Relaxed structures: P-3m1 CaZn2As2(10-11) on Cmme Pb2OClF(010)

3 cells of CaZn2As2(10-11) on 3 of Pb2OClF(010), with [11-2-3] along [10-1]; the film is strained by +4.5% and −2.9% in the plane and +0.1% along its normal. The learned potential PET-MAD placed the film on the substrate, for up to three pairs of terminations. DFT then relaxed up to 6 Å on each side of the interface, with the rest of the substrate held and the rest of the film rigid, and the same atoms of each slab alone.

The interface (42 As, 21 Ca, 18 Cl, 18 F, 18 O, 36 Pb and 42 Zn atoms), relaxed in r2SCAN+rVV10:
195
Lattice="5.7265 5.7346 0 -11.4531 5.7346 0 0 0 53.76" pbc="T T F"
Cl -5.722 4.505 6.746
Cl 0.005 4.505 6.746
Cl -5.722 10.239 6.746
Pb 0 1.211 8.171
Pb -8.591 4.424 8.22
Pb -2.864 4.424 8.22
Pb 2.863 4.424 8.22
Pb -5.727 6.945 8.171
Pb 0 6.945 8.171
F -4.249 2.909 9.527
F -1.478 2.906 9.53
F 1.478 2.909 9.527
O -10.004 5.78 9.505
O -7.181 5.784 9.503
O -4.278 5.78 9.505
O -1.454 5.784 9.503
O 1.449 5.78 9.505
O 4.272 5.784 9.503
F -7.204 8.641 9.53
F -4.249 8.644 9.527
F -1.477 8.641 9.53
Pb -5.73 4.495 10.789
Pb -0.003 4.495 10.789
Pb -8.593 7.03 10.837
Pb -2.867 7.03 10.837
Pb 2.86 7.03 10.837
Pb -5.73 10.23 10.789
Cl 0 1.28 12.663
Cl -8.59 4.455 12.663
Cl -2.863 4.455 12.663
Cl 2.863 4.455 12.663
Cl -5.726 7.014 12.663
Cl 0 7.014 12.663
Pb -5.726 4.463 14.477
Pb 0 4.463 14.477
Pb -8.59 7.007 14.477
Pb -2.863 7.007 14.477
Pb 2.863 7.007 14.477
Pb -5.726 10.197 14.477
F -4.295 2.867 15.78
F -1.432 2.867 15.78
F 1.432 2.867 15.78
O -10.022 5.735 15.78
O -7.158 5.735 15.78
O -4.295 5.735 15.78
O -1.432 5.735 15.78
O 1.432 5.735 15.78
O 4.295 5.735 15.78
F -7.158 8.602 15.78
F -4.295 8.602 15.78
F -1.432 8.602 15.78
Pb 0 1.272 17.083
Pb -8.59 4.463 17.083
Pb -2.863 4.463 17.083
Pb 2.863 4.463 17.083
Pb -5.726 7.007 17.083
Pb 0 7.007 17.083
Cl -5.727 4.455 18.897
Cl 0 4.455 18.897
Cl -8.59 7.014 18.897
Cl -2.863 7.014 18.897
Cl 2.863 7.014 18.897
Cl -5.726 10.19 18.897
Pb -0.022 1.238 20.713
Pb -8.579 4.42 20.685
Pb 2.811 4.439 20.675
Pb -2.838 4.453 20.75
Pb -5.731 6.94 20.77
Pb 0.001 6.981 20.79
F -7.287 8.542 21.945
F -4.25 2.859 22.015
O -10.024 5.665 21.965
O -7.192 5.654 22.032
O 4.252 5.677 21.952
F -4.19 8.535 22.013
F -1.436 2.881 22.067
F 1.398 2.856 22.07
O -4.252 5.688 22.087
O -1.433 5.698 22.119
O 1.432 5.676 22.053
F -1.457 8.557 22.085
Pb -5.762 10.164 23.242
Pb -8.653 7.015 23.294
Pb 2.882 7.039 23.316
Pb -5.726 4.502 23.387
Pb 0.026 4.503 23.414
Pb -2.844 7.034 23.375
Cl -5.851 7.206 24.481
Cl -0.129 1.092 24.692
Cl 0.217 7.208 24.747
Zn -6.558 7.193 26.881
Zn 0.96 3.31 27.029
As -1.549 3.227 27.133
Zn -2.924 5.221 27.095
As -5.374 5.063 27.222
As -9.064 7.057 27.152
Ca -4.545 2.28 27.322
Ca -0.591 0.463 27.385
Ca -8.267 4.286 27.586
As 2.186 5.294 27.55
As -1.754 7.234 27.647
As -5.425 9.198 27.656
Zn -0.319 5.292 28.443
Zn -4.135 7.234 28.522
Zn -7.868 9.109 28.453
Zn -1.755 2.901 29.645
Zn -9.336 6.74 29.65
Zn -5.531 4.773 29.699
As -0.376 0.905 30.36
As -4.206 2.767 30.375
As -8.019 4.713 30.414
Ca 2.408 5.721 30.599
Ca -1.421 7.627 30.639
Ca -5.245 9.563 30.639
As -0.53 4.824 30.879
As -4.369 6.73 30.92
As -8.158 8.655 30.894
Zn 0.827 2.814 31.579
Zn -2.99 4.726 31.579
Zn -6.808 6.637 31.579
Zn -0.583 0.534 32.861
Zn -4.4 2.445 32.861
Zn -8.218 4.357 32.861
As 2.664 6.172 33.567
As -1.153 8.083 33.567
As -4.971 9.995 33.567
Ca -0.274 5.275 33.812
Ca -4.092 7.187 33.812
Ca -7.91 9.098 33.812
As 0.604 2.468 34.059
As -3.214 4.38 34.059
As -7.032 6.291 34.059
Zn -1.88 2.371 34.764
Zn -5.697 4.283 34.764
Zn -9.515 6.194 34.764
Zn 2.437 5.825 36.046
Zn -1.381 7.737 36.046
Zn -5.198 9.648 36.046
As 3.775 3.817 36.752
As -0.043 5.729 36.752
As -3.86 7.64 36.752
Ca 0.836 2.921 36.997
Ca -2.981 4.832 36.997
Ca -6.799 6.744 36.997
As -2.103 2.025 37.244
As -5.921 3.937 37.244
As -9.739 5.848 37.244
Zn 4.958 5.752 37.949
Zn 1.14 7.663 37.949
Zn -2.678 9.575 37.949
Zn -0.27 5.382 39.231
Zn -4.088 7.294 39.231
Zn -7.905 9.205 39.231
As 1.068 3.374 39.937
As -2.75 5.286 39.937
As -6.567 7.197 39.937
Ca -1.871 2.478 40.182
Ca -5.688 4.389 40.182
Ca -9.506 6.301 40.182
As 4.734 5.405 40.429
As 0.916 7.317 40.429
As -2.901 9.228 40.429
Zn 2.251 5.309 41.135
Zn -1.567 7.22 41.135
Zn -5.385 9.132 41.135
Zn 0.841 3.028 42.416
Zn -2.977 4.939 42.416
Zn -6.795 6.851 42.416
As -1.617 2.929 43.076
As -5.435 4.841 43.076
As -9.253 6.752 43.076
Ca 5.001 5.854 43.369
Ca 1.183 7.765 43.369
Ca -2.635 9.677 43.369
As 2.056 4.945 43.615
As -1.761 6.857 43.615
As -5.579 8.768 43.615
Zn -0.427 4.837 44.339
Zn -4.244 6.748 44.339
Zn -8.062 8.66 44.339
Zn -1.849 2.466 45.495
Zn -5.667 4.378 45.495
Zn -9.484 6.289 45.495
As -0.498 0.521 46.365
As -4.315 2.433 46.365
As -8.133 4.344 46.365
Ca 2.311 5.409 46.516
Ca -1.507 7.321 46.516
Ca -5.325 9.232 46.516
As -0.627 4.533 46.842
As -4.444 6.444 46.842
As -8.262 8.356 46.842
Zn 0.714 2.499 46.968
Zn -3.104 4.41 46.968
Zn -6.922 6.322 46.968

The strained slab of P-3m1 CaZn2As2(10-11) alone (42 As, 21 Ca and 42 Zn atoms), relaxed in r2SCAN+rVV10:
105
Lattice="5.7265 5.7346 0 -11.4531 5.7346 0 0 0 33.6" pbc="T T F"
Zn 0.947 3.325 6.847
Zn -2.871 5.236 6.848
Zn -6.688 7.148 6.847
As -1.538 3.196 6.949
As -5.356 5.107 6.949
As -9.173 7.019 6.949
Ca -0.642 0.435 7.3
Ca -4.46 2.346 7.3
Ca -8.278 4.258 7.3
As 2.156 5.318 7.407
As -1.661 7.229 7.407
As -5.479 9.141 7.407
Zn -0.292 5.296 8.279
Zn -4.109 7.208 8.279
Zn -7.928 9.119 8.279
Zn -1.734 2.897 9.45
Zn -5.552 4.809 9.45
Zn -9.369 6.72 9.45
As -0.395 0.881 10.188
As -4.212 2.792 10.188
As -8.03 4.704 10.188
Ca 2.39 5.715 10.428
Ca -1.427 7.627 10.429
Ca -5.245 9.538 10.429
As -0.539 4.813 10.701
As -4.357 6.725 10.701
As -8.175 8.637 10.701
Zn 0.823 2.805 11.382
Zn -2.994 4.717 11.382
Zn -6.812 6.628 11.382
Zn -0.587 0.525 12.664
Zn -4.404 2.436 12.664
Zn -8.222 4.348 12.664
As 2.66 6.162 13.37
As -1.157 8.074 13.37
As -4.975 9.986 13.37
Ca -0.278 5.266 13.615
Ca -4.096 7.178 13.615
Ca -7.914 9.089 13.615
As 0.6 2.459 13.862
As -3.218 4.37 13.862
As -7.036 6.282 13.862
Zn -1.884 2.362 14.567
Zn -5.701 4.274 14.567
Zn -9.519 6.185 14.567
Zn 2.433 5.816 15.849
Zn -1.385 7.728 15.849
Zn -5.202 9.639 15.849
As 3.771 3.808 16.555
As -0.047 5.72 16.555
As -3.865 7.631 16.555
Ca 0.832 2.912 16.8
Ca -2.986 4.823 16.8
Ca -6.803 6.735 16.8
As -2.107 2.016 17.047
As -5.925 3.928 17.047
As -9.743 5.839 17.047
Zn 4.954 5.742 17.752
Zn 1.136 7.654 17.752
Zn -2.682 9.566 17.752
Zn -0.274 5.373 19.034
Zn -4.092 7.285 19.034
Zn -7.909 9.196 19.034
As 1.064 3.365 19.74
As -2.754 5.277 19.74
As -6.572 7.188 19.74
Ca -1.875 2.469 19.985
Ca -5.692 4.38 19.985
Ca -9.51 6.292 19.985
As 4.73 5.396 20.232
As 0.912 7.308 20.232
As -2.905 9.219 20.232
Zn 2.247 5.3 20.938
Zn -1.571 7.211 20.938
Zn -5.389 9.123 20.938
Zn 0.837 3.019 22.219
Zn -2.981 4.93 22.219
Zn -6.799 6.842 22.219
As -1.621 2.92 22.879
As -5.439 4.832 22.879
As -9.257 6.743 22.879
Ca 4.997 5.845 23.172
Ca 1.179 7.756 23.172
Ca -2.639 9.668 23.172
As 2.052 4.936 23.418
As -1.765 6.848 23.418
As -5.583 8.759 23.418
Zn -0.431 4.828 24.142
Zn -4.248 6.739 24.142
Zn -8.066 8.651 24.142
Zn -1.853 2.457 25.298
Zn -5.671 4.369 25.298
Zn -9.488 6.28 25.298
As -0.502 0.512 26.168
As -4.319 2.424 26.168
As -8.137 4.335 26.168
Ca 2.307 5.4 26.319
Ca -1.511 7.311 26.319
Ca -5.329 9.223 26.319
As -0.631 4.524 26.645
As -4.448 6.435 26.645
As -8.266 8.347 26.645
Zn 0.71 2.49 26.771
Zn -3.108 4.401 26.771
Zn -6.926 6.313 26.771
